Relaxed point defects in AgSbSe (Pnma)

Each is one defect in a periodic cell, named by the atoms that it adds and removes. Nearby atoms may have rearranged, and its site needn't be the most stable one. Unless it was free, the lattice is the bulk crystal's, which may come from another functional.

One interstitial Se atom (Ag16Sb16Se17, charge -1, atomic moments summing to 0.7 μB), loosely relaxed in r2SCAN+rVV10:
49
Lattice="0 8.5897 -6.3514 0 -8.5897 -6.3514 -12.7042 0 0" pbc="T T T"
Se -2.168 1.097 -11.568
Sb -6.276 1.343 -11.605
Se -8.616 0.248 -10.994
Sb -12.525 1.054 -10.509
Ag -4.181 -3.047 -9.992
Ag -4.164 1.241 -9.888
Ag -8.973 1.803 -8.936
Ag -8.559 -1.169 -8.833
Sb -0.087 -5.376 -8.592
Sb -0.267 -1.13 -8.647
Sb -0.261 3.168 -8.587
Se -3.985 -5.236 -8.548
Se -4.139 -0.927 -8.469
Se -4.333 3.318 -8.314
Se -10.441 -5.427 -7.537
Se -10.632 3.145 -7.465
Sb -6.261 -5.244 -7.357
Se -10.739 -1.334 -7.423
Sb -6.735 3.24 -7.328
Sb -6.427 -1.05 -7.207
Ag -2.093 -5.381 -6.758
Ag -2.215 -1.133 -6.715
Ag -2.25 3.163 -6.705
Ag -2.133 7.529 -6.707
Ag -10.666 -7.607 -6.146
Ag -10.434 0.881 -6.081
Ag -10.427 5.381 -6.039
Ag -10.321 -3.578 -5.713
Sb -6.142 1.201 -5.404
Sb -6.208 5.41 -5.444
Se -2.112 5.348 -5.258
Sb -6.162 -3.254 -5.249
Se -2.163 -3.267 -5.198
Se -2.074 1.018 -5.209
Se -8.412 -1.977 -5.022
Se -7.839 -5.191 -4.399
Se -8.488 1.381 -4.373
Se -8.498 5.387 -4.291
Sb -12.428 1.049 -4.158
Sb -12.472 5.356 -4.203
Sb -12.518 -3.279 -4.137
Ag -4.134 1.14 -3.58
Ag -4.114 -3.112 -3.432
Ag -8.344 -0.761 -2.73
Ag -8.311 3.351 -2.694
Sb -0.198 -1.102 -2.281
Se -4.159 -0.95 -2.002
Se -10.527 -1.161 -1.313
Sb -6.475 -0.895 -0.85

Ag in place of one Sb atom (Ag17Sb15Se16, charge -2), relaxed in r2SCAN+rVV10:
48
Lattice="0 8.5897 -6.3514 0 -8.5897 -6.3514 -12.7042 0 0" pbc="T T T"
Se -2.726 1.087 -11.895
Sb -5.905 1.071 -11.53
Se -8.47 1.06 -10.813
Ag -0.76 1.048 -10.259
Ag -4.213 -3.063 -9.895
Ag -3.71 1.087 -9.472
Ag -8.504 -1.007 -9.211
Ag -8.51 3.127 -9.222
Sb -0.123 3.122 -8.677
Sb -0.186 -5.345 -8.574
Sb -0.143 -1.004 -8.649
Se -4.233 -5.275 -8.459
Se -4.095 -1.123 -8.147
Se -4.101 3.286 -8.141
Se -10.543 -5.196 -7.507
Se -10.5 -1.041 -7.531
Se -10.494 3.18 -7.531
Sb -6.535 -1.059 -7.309
Sb -6.544 3.209 -7.307
Sb -6.464 -5.475 -7.221
Ag -2.175 -5.286 -6.77
Ag -1.875 3.278 -6.653
Ag -2.172 7.45 -6.735
Ag -1.894 -1.162 -6.622
Ag -9.992 -7.488 -6.539
Ag -10.545 1.068 -5.984
Ag -10.541 -3.075 -5.896
Ag -10.541 5.223 -5.914
Sb -6.161 -3.22 -5.407
Sb -6.157 1.076 -5.368
Sb -6.157 5.377 -5.418
Se -2.09 1.066 -5.156
Se -2.14 -3.282 -5.086
Se -2.129 5.4 -5.112
Se -8.471 -3.216 -4.28
Se -8.501 1.065 -4.306
Se -8.468 5.356 -4.292
Sb -12.469 1.07 -4.057
Sb -12.492 5.403 -4.055
Sb -12.495 -3.25 -4.041
Ag -4.231 -3.344 -3.519
Ag -4.146 1.086 -3.505
Ag -8.448 3.199 -2.753
Ag -8.482 -1.061 -2.734
Sb -0.197 -1.087 -2.209
Se -4.223 -1.135 -2.093
Se -10.56 -1.209 -1.121
Sb -6.469 -0.963 -0.88

Ag in place of one Sb atom (Ag17Sb15Se16, charge -4), loosely relaxed in r2SCAN+rVV10:
48
Lattice="0 8.5897 -6.3514 0 -8.5897 -6.3514 -12.7042 0 0" pbc="T T T"
Sb -6.032 1.072 -11.354
Ag -3.409 1.063 -11.385
Se -9.365 1.047 -10.819
Sb -12.53 -2.966 -10.436
Ag -11.894 1.087 -10.084
Ag -4.236 -3.033 -9.717
Ag -8.616 -0.723 -9.106
Ag -8.628 2.817 -9.108
Sb -0.292 -5.175 -8.699
Se -4.306 -5.306 -8.354
Sb -0.069 -0.923 -8.45
Sb -0.054 3.082 -8.438
Se -4.19 -0.832 -8.335
Se -4.191 2.989 -8.335
Se -10.627 -5.235 -7.677
Sb -6.541 -1.034 -7.332
Sb -6.548 3.176 -7.333
Se -10.474 -1.19 -7.246
Se -10.458 3.364 -7.243
Sb -6.54 -5.532 -7.044
Ag -2.241 -5.419 -6.72
Ag -2.112 -1.228 -6.712
Ag -2.111 3.386 -6.712
Ag -2.242 7.555 -6.738
Ag -11.069 -7.511 -6.466
Ag -10.573 1.085 -5.896
Ag -10.441 -3.381 -5.79
Ag -10.449 5.565 -5.796
Se -1.017 -7.519 -5.715
Sb -6.125 -3.212 -5.368
Sb -6.167 1.073 -5.361
Sb -6.128 5.359 -5.37
Se -2.204 1.076 -5.218
Se -2.225 -3.331 -5.08
Se -2.223 5.486 -5.077
Se -8.48 1.066 -4.234
Se -8.39 5.484 -4.153
Sb -12.531 -3.471 -4.087
Se -8.384 -3.369 -4.147
Sb -12.606 1.084 -4.055
Ag -4.229 -3.399 -3.362
Ag -4.166 1.076 -3.449
Ag -8.386 -1.129 -2.74
Ag -8.388 3.253 -2.726
Sb -0.293 -1.251 -2.363
Se -4.322 -1.129 -2.001
Se -10.629 -1.187 -1.34
Sb -6.557 -0.912 -0.688

Ag in place of one Sb atom (Ag17Sb15Se16, charge -1, atomic moments summing to 0.6 μB), relaxed in r2SCAN+rVV10:
48
Lattice="0 8.5897 -6.3514 0 -8.5897 -6.3514 -12.7042 0 0" pbc="T T T"
Se -2.639 1.054 -11.887
Sb -5.958 1.076 -11.568
Se -8.478 1.078 -10.799
Ag -0.801 1.071 -10.181
Ag -4.206 -3.096 -9.886
Ag -3.832 1.076 -9.541
Ag -8.472 -1.023 -9.24
Ag -8.495 3.171 -9.231
Sb -0.167 -5.324 -8.57
Sb -0.134 -0.989 -8.583
Sb -0.136 3.134 -8.58
Se -4.204 -5.288 -8.437
Se -4.107 -1.12 -8.174
Se -4.109 3.278 -8.193
Se -10.531 -5.188 -7.501
Se -10.473 -1.017 -7.55
Se -10.487 3.172 -7.527
Sb -6.531 -1.062 -7.301
Sb -6.53 3.211 -7.307
Sb -6.457 -5.453 -7.233
Ag -2.154 -5.314 -6.754
Ag -2.171 7.417 -6.754
Ag -9.971 -7.49 -6.559
Ag -1.946 -1.137 -6.604
Ag -1.962 3.235 -6.602
Ag -10.529 1.068 -5.979
Ag -10.541 -3.053 -5.922
Ag -10.524 5.229 -5.924
Sb -6.168 -3.217 -5.402
Sb -6.161 1.077 -5.373
Sb -6.146 5.369 -5.417
Se -2.131 -3.287 -5.109
Se -2.111 1.053 -5.12
Se -2.125 5.397 -5.121
Se -8.484 -3.196 -4.292
Se -8.495 1.07 -4.298
Se -8.458 5.346 -4.301
Sb -12.49 -3.291 -4.062
Sb -12.466 1.069 -4.07
Sb -12.485 5.442 -4.075
Ag -4.217 -3.318 -3.536
Ag -4.176 1.092 -3.49
Ag -8.45 3.201 -2.753
Ag -8.472 -1.057 -2.738
Sb -0.177 -1.111 -2.209
Se -4.215 -1.129 -2.093
Se -10.546 -1.213 -1.124
Sb -6.465 -0.986 -0.886

Ag in place of one Sb atom (Ag17Sb15Se16, charge -3, atomic moments summing to 0.6 μB), loosely relaxed in r2SCAN+rVV10:
48
Lattice="0 8.5897 -6.3514 0 -8.5897 -6.3514 -12.7042 0 0" pbc="T T T"
Sb -6.066 1.06 -11.406
Ag -3.447 1.08 -11.436
Se -9.317 1.073 -10.752
Sb -12.528 -2.945 -10.41
Ag -11.893 1.074 -10.098
Ag -4.226 -3.075 -9.767
Ag -8.596 -0.806 -9.133
Ag -8.627 2.93 -9.101
Sb -0.267 -5.191 -8.664
Sb -0.086 -0.882 -8.402
Se -4.198 3.02 -8.371
Sb -0.115 3.025 -8.409
Se -4.268 -5.306 -8.345
Se -4.177 -0.886 -8.349
Se -10.604 -5.236 -7.654
Se -10.479 -1.172 -7.27
Sb -6.523 -1.063 -7.34
Sb -6.533 3.182 -7.336
Se -10.528 3.326 -7.255
Sb -6.529 -5.528 -7.089
Ag -2.212 -5.401 -6.702
Ag -2.146 -1.172 -6.673
Ag -2.186 3.305 -6.66
Ag -2.218 7.588 -6.712
Ag -11.007 -7.493 -6.423
Ag -10.534 1.07 -5.888
Ag -10.52 -3.348 -5.807
Ag -10.497 5.531 -5.82
Se -1.001 -7.497 -5.668
Sb -6.16 -3.225 -5.371
Sb -6.166 1.059 -5.376
Sb -6.135 5.352 -5.388
Se -2.206 1.066 -5.154
Se -2.197 -3.304 -5.091
Se -2.182 5.469 -5.119
Se -8.441 -3.339 -4.192
Se -8.468 1.059 -4.233
Se -8.416 5.456 -4.207
Sb -12.577 1.087 -4.063
Sb -12.541 -3.483 -4.037
Ag -4.237 -3.367 -3.412
Ag -4.207 1.085 -3.432
Ag -8.386 -1.136 -2.748
Ag -8.387 3.255 -2.744
Sb -0.263 -1.219 -2.303
Se -4.266 -1.131 -2.009
Se -10.602 -1.165 -1.296
Sb -6.524 -0.933 -0.743

Ag in place of one Se atom (Ag17Sb16Se15, charge -1), relaxed in r2SCAN+rVV10:
48
Lattice="0 8.5897 -6.3514 0 -8.5897 -6.3514 -12.7042 0 0" pbc="T T T"
Sb -6.525 1.112 -11.672
Se -2.055 1.036 -11.204
Ag -9.143 1.073 -10.885
Sb -11.902 1.043 -10.528
Ag -4.361 1.138 -10.084
Ag -4.121 -3.162 -9.874
Ag -8.586 3.06 -9.057
Ag -8.635 -0.885 -9.033
Sb -0.097 -0.965 -8.665
Sb -0.097 3.051 -8.678
Sb -0.241 -5.378 -8.465
Se -4.112 -5.337 -8.371
Se -4.201 -0.98 -8.4
Se -4.205 3.209 -8.379
Se -10.466 -5.212 -7.652
Se -10.585 3.278 -7.377
Sb -6.491 -5.404 -7.333
Se -10.603 -1.18 -7.338
Sb -6.519 -1.052 -7.309
Sb -6.52 3.236 -7.279
Ag -2.123 -1.091 -6.789
Ag -2.102 3.194 -6.782
Ag -10.971 -7.53 -6.744
Ag -2.187 7.723 -6.566
Ag -2.248 -5.654 -6.548
Ag -10.56 1.058 -5.973
Ag -10.503 -3.313 -5.818
Ag -10.532 5.395 -5.841
Sb -6.095 -3.254 -5.433
Sb -6.115 1.08 -5.383
Sb -6.119 5.451 -5.406
Se -2.155 -3.258 -5.276
Se -2.13 5.361 -5.266
Se -2.111 1.053 -5.216
Se -8.406 -3.405 -4.278
Se -8.475 1.084 -4.34
Se -8.443 5.592 -4.292
Sb -12.573 -3.246 -4.113
Sb -12.526 1.063 -4.058
Sb -12.562 5.329 -4.078
Ag -4.124 -3.191 -3.508
Ag -4.131 1.088 -3.513
Ag -8.401 -1.135 -2.91
Ag -8.382 3.324 -2.934
Sb -0.258 -1.126 -2.172
Se -4.139 -1.047 -1.979
Se -10.507 -1.265 -1.305
Sb -6.52 -0.993 -0.955

Ag in place of one Se atom (Ag17Sb16Se15, charge -3), relaxed in r2SCAN+rVV10:
48
Lattice="0 8.5897 -6.3514 0 -8.5897 -6.3514 -12.7042 0 0" pbc="T T T"
Se -2.468 1.139 -11.348
Sb -12.521 1.053 -10.725
Sb -7.78 1.212 -10.734
Ag -4.992 1.362 -10.692
Ag -4.153 -3.142 -9.764
Ag -8.384 -1.211 -9.561
Ag -8.438 3.452 -9.243
Ag -9.976 1.089 -9.122
Sb -0.244 -1.027 -8.714
Sb -0.227 3.193 -8.74
Se -4.361 -0.767 -8.645
Se -4.076 -5.378 -8.453
Sb -0.064 -5.419 -8.507
Se -4.272 3.098 -8.519
Se -10.597 -1.157 -7.598
Se -10.378 -5.46 -7.51
Se -10.629 3.401 -7.534
Sb -6.599 -1.124 -7.394
Sb -6.515 3.386 -7.291
Ag -2.353 -1.017 -6.928
Ag -2.221 3.259 -6.835
Sb -6.087 -6.138 -6.749
Ag -2.125 -5.498 -6.717
Ag -2.283 7.718 -6.691
Ag -10.479 1.114 -6.123
Ag -10.481 -3.328 -5.982
Ag -10.123 -7.602 -5.77
Ag -10.324 5.554 -5.809
Sb -6.092 -3.352 -5.608
Sb -6.155 1.068 -5.506
Sb -6.018 5.533 -5.421
Se -2.151 -3.17 -5.331
Se -2.096 1.079 -5.264
Se -2.136 5.389 -5.234
Se -8.396 -3.019 -4.454
Se -8.463 1.05 -4.364
Sb -12.543 -3.131 -4.182
Se -8.278 4.994 -4.233
Sb -12.499 5.325 -4.15
Sb -12.47 1.04 -4.149
Ag -4.221 -3.326 -3.662
Ag -4.168 1.029 -3.57
Ag -8.249 -1.064 -2.684
Ag -8.027 2.794 -2.374
Se -4.193 -1.185 -2.124
Sb -0.168 -1.047 -2.129
Se -10.433 -1.047 -1.186
Sb -6.398 -0.719 -0.784

Ag in place of one Se atom (Ag17Sb16Se15, charge -2, atomic moments summing to 0.6 μB), relaxed in r2SCAN+rVV10:
48
Lattice="0 8.5897 -6.3514 0 -8.5897 -6.3514 -12.7042 0 0" pbc="T T T"
Se -2.454 1.19 -11.353
Sb -7.787 1.039 -10.895
Ag -5.019 1.454 -10.788
Sb -12.553 1.059 -10.695
Ag -4.156 -3.07 -9.846
Ag -8.406 -1.253 -9.449
Ag -8.356 3.386 -9.317
Ag -9.912 1.058 -9.15
Sb -0.235 -1.066 -8.716
Se -4.338 -0.745 -8.657
Sb -0.224 3.188 -8.722
Sb -0.078 -5.399 -8.507
Se -4.01 -5.286 -8.489
Se -4.257 3.085 -8.546
Se -10.595 -1.193 -7.594
Se -10.563 3.29 -7.62
Se -10.382 -5.468 -7.543
Sb -6.544 -1.143 -7.381
Sb -6.5 3.285 -7.316
Ag -2.341 -1.027 -6.934
Sb -6.011 -5.929 -6.842
Ag -2.224 3.226 -6.832
Ag -2.114 -5.406 -6.673
Ag -2.241 7.728 -6.642
Ag -10.49 1.049 -6.103
Ag -10.495 -3.372 -5.971
Ag -10.34 5.418 -5.865
Ag -10.219 -7.59 -5.816
Sb -5.989 -3.297 -5.507
Sb -6.138 1.036 -5.464
Sb -6.078 5.481 -5.453
Se -2.178 -3.123 -5.254
Se -2.112 1.063 -5.251
Se -2.138 5.385 -5.27
Se -8.361 -3.086 -4.467
Se -8.464 1.067 -4.36
Sb -12.545 -3.129 -4.167
Se -8.314 4.999 -4.23
Sb -12.506 5.304 -4.185
Sb -12.485 1.061 -4.143
Ag -4.178 -3.195 -3.459
Ag -4.151 1.066 -3.529
Ag -8.327 -1.061 -2.749
Ag -8.007 2.859 -2.392
Sb -0.175 -1.041 -2.133
Se -4.268 -1.052 -1.964
Se -10.469 -1.103 -1.166
Sb -6.578 -0.743 -0.702

Ag in place of one Se atom (Ag17Sb16Se15, charge -4, atomic moments summing to 0.6 μB), relaxed in r2SCAN+rVV10:
48
Lattice="0 8.5897 -6.3514 0 -8.5897 -6.3514 -12.7042 0 0" pbc="T T T"
Se -2.577 1.09 -11.374
Sb -12.467 1.066 -10.742
Sb -7.687 1.114 -10.685
Ag -5.006 1.362 -10.711
Ag -4.146 -3.078 -9.865
Ag -8.424 -1.227 -9.392
Ag -8.44 3.376 -9.261
Ag -10.034 1.077 -9.207
Sb -0.206 -0.974 -8.718
Sb -0.191 3.122 -8.724
Sb -0.107 -5.422 -8.497
Se -4.139 -5.315 -8.508
Se -4.276 -0.823 -8.526
Se -4.254 3.079 -8.48
Se -10.379 -5.46 -7.572
Se -10.576 -1.201 -7.531
Se -10.581 3.417 -7.497
Sb -6.538 -1.144 -7.343
Sb -6.513 3.39 -7.293
Sb -6.18 -6.031 -6.872
Ag -2.249 -1.088 -6.862
Ag -2.193 3.229 -6.824
Ag -2.315 7.746 -6.753
Ag -2.204 -5.571 -6.739
Ag -10.454 1.106 -6.165
Ag -10.504 -3.408 -5.962
Ag -10.014 -7.523 -5.769
Ag -10.386 5.571 -5.843
Sb -6.107 -3.376 -5.562
Sb -6.169 1.091 -5.492
Sb -6.054 5.584 -5.457
Se -2.116 -3.242 -5.305
Se -2.11 5.404 -5.283
Se -2.091 1.057 -5.244
Se -8.417 -3.051 -4.42
Se -8.478 1.049 -4.357
Se -8.315 5.065 -4.277
Sb -12.518 -3.174 -4.127
Sb -12.457 1.052 -4.141
Sb -12.507 5.337 -4.126
Ag -4.2 -3.357 -3.653
Ag -4.174 1.048 -3.564
Ag -8.251 -1.076 -2.672
Ag -8.032 2.973 -2.495
Se -4.244 -1.186 -2.156
Sb -0.17 -1.039 -2.128
Se -10.437 -0.996 -1.173
Sb -6.422 -0.646 -0.764

Sb in place of one Ag atom (Ag15Sb17Se16, charge +2), loosely relaxed in r2SCAN+rVV10:
48
Lattice="0 8.5897 -6.3514 0 -8.5897 -6.3514 -12.7042 0 0" pbc="T T T"
Sb -6.299 1.081 -11.789
Se -2.069 1.066 -11.47
Se -8.821 1.072 -10.922
Sb -12.644 1.067 -10.024
Ag -4.237 1.08 -9.993
Ag -4.207 -3.259 -9.815
Ag -8.611 -1.056 -9.226
Ag -8.595 3.187 -9.222
Sb -0.149 -5.362 -8.607
Se -4.232 -1.05 -8.415
Se -4.232 3.207 -8.409
Se -4.079 -5.405 -8.319
Sb -0.284 -1.225 -8.322
Sb -0.29 3.375 -8.341
Se -10.361 -5.264 -7.69
Se -10.554 -1.087 -7.473
Se -10.56 3.284 -7.488
Sb -6.574 -1.032 -7.368
Sb -6.573 3.188 -7.361
Sb -6.439 -5.325 -7.333
Ag -2.05 7.509 -6.654
Ag -2.047 -5.376 -6.644
Ag -2.388 -1.119 -6.573
Ag -2.376 3.245 -6.572
Sb -10.912 -7.496 -6.274
Ag -10.538 -3.232 -5.983
Ag -10.5 1.11 -6.049
Ag -10.542 5.404 -5.96
Sb -6.119 -3.159 -5.436
Sb -6.127 1.077 -5.447
Sb -6.107 5.327 -5.44
Se -2.137 1.065 -5.16
Se -2.178 -3.266 -5.106
Se -2.165 5.4 -5.111
Se -8.461 -3.28 -4.386
Se -8.469 1.066 -4.393
Se -8.449 5.419 -4.388
Sb -12.47 1.075 -4.176
Sb -12.519 -3.295 -4.116
Sb -12.518 5.448 -4.097
Ag -4.222 -3.172 -3.454
Ag -4.191 1.086 -3.534
Ag -8.284 -1.099 -2.964
Ag -8.261 3.233 -2.972
Sb -0.145 -1.084 -2.258
Se -4.087 -1.018 -1.968
Se -10.366 -1.15 -1.311
Sb -6.447 -1.105 -0.983

Sb in place of one Ag atom (Ag15Sb17Se16, charge -2), loosely relaxed in r2SCAN+rVV10:
48
Lattice="0 8.5897 -6.3514 0 -8.5897 -6.3514 -12.7042 0 0" pbc="T T T"
Sb -6.27 0.998 -11.871
Se -2.004 1.036 -11.465
Sb -12.132 1.072 -10.573
Ag -4.209 1.059 -10.078
Ag -4.074 -3.18 -9.96
Se -9.372 0.937 -9.479
Ag -8.673 3.443 -8.967
Ag -8.67 -1.562 -8.942
Sb -0.192 -1.037 -8.679
Sb -0.229 3.14 -8.673
Se -4.127 -5.349 -8.489
Se -4.23 -1.037 -8.438
Se -4.183 3.134 -8.412
Se -10.624 -5.34 -7.765
Sb -6.458 -5.422 -7.39
Se -10.758 -1.274 -7.288
Sb -6.537 -1.184 -7.315
Sb -6.514 3.233 -7.333
Se -10.782 3.581 -7.327
Ag -1.913 7.69 -6.858
Ag -2.122 -5.587 -6.79
Ag -2.171 -1.11 -6.786
Ag -2.152 3.205 -6.713
Ag -10.582 1.17 -6.283
Ag -10.55 5.918 -6.057
Ag -10.628 -3.55 -5.901
Sb -9.066 -7.026 -5.642
Sb -6.2 1.031 -5.455
Sb -6.094 5.402 -5.453
Sb -6.156 -3.308 -5.362
Se -2.274 -3.339 -5.41
Se -2.127 5.459 -5.366
Se -2.142 1.022 -5.254
Se -8.581 1.027 -4.484
Se -8.49 5.285 -4.481
Se -8.552 -3.192 -4.341
Sb -12.681 -3.277 -4.21
Sb -12.469 0.923 -4.227
Sb -12.526 5.375 -4.22
Ag -4.192 1.043 -3.596
Ag -4.107 -3.276 -3.536
Ag -8.454 3.151 -2.906
Ag -8.601 -1.028 -2.765
Sb -0.247 3.144 -2.432
Sb -12.59 -1.194 -2.264
Se -4.012 -1.106 -2.086
Sb -6.391 -1.106 -1.123
Se -10.293 -0.38 -0.856

Sb in place of one Ag atom (Ag15Sb17Se16, charge +1, atomic moments summing to 0.5 μB), relaxed in r2SCAN+rVV10:
48
Lattice="0 8.5897 -6.3514 0 -8.5897 -6.3514 -12.7042 0 0" pbc="T T T"
Sb -6.183 1.075 -11.715
Se -2.126 1.072 -11.404
Se -8.621 1.073 -10.848
Sb -12.582 1.055 -10.15
Ag -4.199 -3.258 -9.832
Ag -4.211 1.079 -9.823
Ag -8.57 -0.98 -9.214
Ag -8.555 3.115 -9.211
Sb -0.177 -5.409 -8.591
Sb -0.255 -1.194 -8.383
Se -4.245 -1.093 -8.36
Se -4.242 3.251 -8.358
Sb -0.252 3.318 -8.397
Se -4.107 -5.401 -8.333
Se -10.392 -5.166 -7.772
Se -10.545 -1.103 -7.475
Se -10.542 3.302 -7.488
Sb -6.454 -5.37 -7.297
Sb -6.593 -1.063 -7.325
Sb -6.588 3.218 -7.316
Ag -2.092 7.579 -6.653
Ag -2.099 -5.427 -6.643
Ag -2.321 -1.13 -6.597
Ag -2.313 3.265 -6.596
Sb -10.981 -7.477 -6.49
Ag -10.508 1.107 -6.062
Ag -10.545 -3.238 -5.951
Ag -10.554 5.417 -5.934
Sb -6.137 -3.194 -5.409
Sb -6.136 1.075 -5.435
Sb -6.121 5.357 -5.414
Se -2.154 1.067 -5.192
Se -2.182 5.433 -5.152
Se -2.201 -3.288 -5.141
Se -8.475 -3.296 -4.352
Se -8.479 1.068 -4.385
Se -8.46 5.442 -4.362
Sb -12.492 1.068 -4.192
Sb -12.554 -3.282 -4.123
Sb -12.55 5.405 -4.101
Ag -4.218 -3.169 -3.471
Ag -4.189 1.086 -3.543
Ag -8.273 -1.101 -2.955
Ag -8.241 3.243 -2.972
Sb -0.185 -1.068 -2.262
Se -4.113 -1.02 -1.983
Se -10.414 -1.216 -1.384
Sb -6.46 -1.067 -0.95

Sb in place of one Ag atom (Ag15Sb17Se16, charge -1, atomic moments summing to 0.5 μB), loosely relaxed in r2SCAN+rVV10:
48
Lattice="0 8.5897 -6.3514 0 -8.5897 -6.3514 -12.7042 0 0" pbc="T T T"
Sb -6.277 1.052 -11.846
Se -2.01 1.108 -11.449
Sb -12.139 1.071 -10.597
Ag -4.216 1.073 -10.061
Ag -4.103 -3.167 -9.939
Se -9.361 0.963 -9.5
Ag -8.616 3.442 -9.039
Ag -8.643 -1.528 -8.919
Sb -0.257 -5.36 -8.717
Sb -0.199 -0.988 -8.663
Sb -0.17 3.129 -8.653
Se -4.075 -5.327 -8.461
Se -4.201 -1.019 -8.432
Se -4.186 3.156 -8.417
Se -10.629 -5.464 -7.683
Sb -6.432 -5.415 -7.431
Se -10.748 -1.279 -7.306
Sb -6.508 -1.153 -7.314
Sb -6.512 3.245 -7.334
Se -10.695 3.467 -7.345
Ag -2.168 -1.079 -6.77
Ag -2.141 3.237 -6.762
Ag -2.117 -5.456 -6.703
Ag -2.112 7.69 -6.72
Ag -10.536 1.105 -6.213
Ag -10.581 -3.541 -5.963
Ag -10.582 5.739 -6.01
Sb -9.138 -7.365 -5.706
Sb -6.09 -3.319 -5.426
Sb -6.179 1.058 -5.438
Sb -6.1 5.41 -5.442
Se -2.127 -3.234 -5.283
Se -2.151 1.074 -5.273
Se -2.143 5.434 -5.335
Se -8.494 5.319 -4.46
Se -8.478 -3.237 -4.424
Se -8.545 1.044 -4.438
Sb -12.499 1.081 -4.245
Sb -12.546 5.429 -4.183
Sb -12.531 -3.251 -4.129
Ag -4.107 -3.279 -3.552
Ag -4.175 1.094 -3.588
Ag -8.482 -1.104 -2.865
Ag -8.498 3.191 -2.873
Sb -0.179 -1.035 -2.295
Se -4.062 -1.088 -2.121
Se -10.538 -0.829 -1.253
Sb -6.416 -1.068 -1.079

Se in place of one Ag atom (Ag15Sb16Se17, charge +1), relaxed in r2SCAN+rVV10:
48
Lattice="0 8.5897 -6.3514 0 -8.5897 -6.3514 -12.7042 0 0" pbc="T T T"
Sb -6.133 1.074 -11.659
Se -2.129 1.066 -11.472
Se -8.458 1.067 -10.635
Sb -12.476 1.054 -10.464
Ag -4.201 -3.227 -9.853
Ag -4.147 1.079 -9.778
Ag -8.48 -1.064 -9.175
Ag -8.486 3.192 -9.173
Sb -0.291 -5.392 -8.623
Sb -0.211 3.214 -8.555
Sb -0.21 -1.098 -8.54
Se -4.224 -5.37 -8.342
Se -4.208 -1.091 -8.335
Se -4.205 3.247 -8.331
Se -10.562 -5.2 -7.685
Se -10.545 -1.098 -7.53
Se -10.553 3.295 -7.533
Sb -6.549 -1.092 -7.279
Sb -6.548 3.232 -7.28
Sb -6.547 -5.393 -7.245
Ag -2.207 -5.414 -6.668
Ag -2.199 -1.086 -6.66
Ag -2.189 3.224 -6.659
Ag -2.186 7.554 -6.682
Se -10.94 -7.479 -6.639
Ag -10.525 1.101 -6.085
Ag -10.542 -3.175 -5.974
Ag -10.57 5.36 -5.96
Sb -6.167 -3.227 -5.365
Sb -6.159 1.071 -5.394
Sb -6.165 5.376 -5.375
Se -2.216 -3.247 -5.198
Se -2.18 1.068 -5.179
Se -2.206 5.391 -5.205
Se -8.524 1.069 -4.378
Se -8.523 -3.234 -4.328
Se -8.523 5.376 -4.345
Sb -12.574 -3.259 -4.16
Sb -12.513 1.061 -4.187
Sb -12.581 5.368 -4.128
Ag -4.206 -3.201 -3.486
Ag -4.209 1.079 -3.501
Ag -8.417 -1.066 -2.862
Ag -8.394 3.211 -2.875
Sb -0.283 -1.099 -2.296
Se -4.22 -1.057 -1.984
Se -10.567 -1.187 -1.304
Sb -6.548 -1.048 -0.897

Se in place of one Ag atom (Ag15Sb16Se17, charge -1), loosely relaxed in r2SCAN+rVV10:
48
Lattice="0 8.5897 -6.3514 0 -8.5897 -6.3514 -12.7042 0 0" pbc="T T T"
Sb -6.018 1.082 -11.748
Se -1.981 1.039 -11.533
Sb -12.289 0.915 -10.543
Se -8.254 0.952 -10.458
Ag -4.21 -3.434 -9.79
Ag -4.017 0.992 -9.828
Ag -8.5 3.227 -9.163
Ag -8.549 -1.323 -9.116
Sb -0.183 -5.483 -8.557
Sb -0.218 -1.121 -8.574
Sb -0.168 3.056 -8.647
Se -4.215 -1.176 -8.369
Se -4.199 3.181 -8.376
Se -4.417 -5.425 -8.172
Se -10.448 -4.807 -7.988
Se -10.576 -0.973 -7.51
Se -10.567 3.313 -7.524
Sb -6.55 -1.152 -7.287
Sb -6.525 3.19 -7.274
Sb -7.054 -5.52 -7.197
Ag -2.234 -5.443 -6.765
Ag -2.127 3.2 -6.753
Ag -2.199 -1.12 -6.677
Ag -2.218 7.469 -6.65
Se -9.513 -6.269 -6.059
Ag -10.704 5.557 -6.131
Ag -10.596 1.194 -5.992
Ag -10.513 -3.05 -5.902
Sb -6.312 -3.337 -5.384
Sb -6.14 0.998 -5.376
Sb -6.087 5.377 -5.418
Se -2.214 -3.301 -5.201
Se -2.224 1.065 -5.203
Se -2.209 5.306 -5.169
Se -8.523 5.409 -4.581
Se -8.523 0.884 -4.395
Sb -12.565 -3.346 -4.173
Se -8.556 -3.1 -4.158
Sb -12.582 0.961 -4.149
Sb -12.562 5.267 -4.111
Ag -4.28 -3.265 -3.57
Ag -4.195 1.16 -3.437
Ag -8.414 3.179 -3.276
Ag -8.697 -1.03 -2.522
Sb -0.283 -1.203 -2.261
Se -4.179 -1.11 -2.058
Se -10.804 -0.758 -1.028
Sb -6.495 -1.069 -0.944
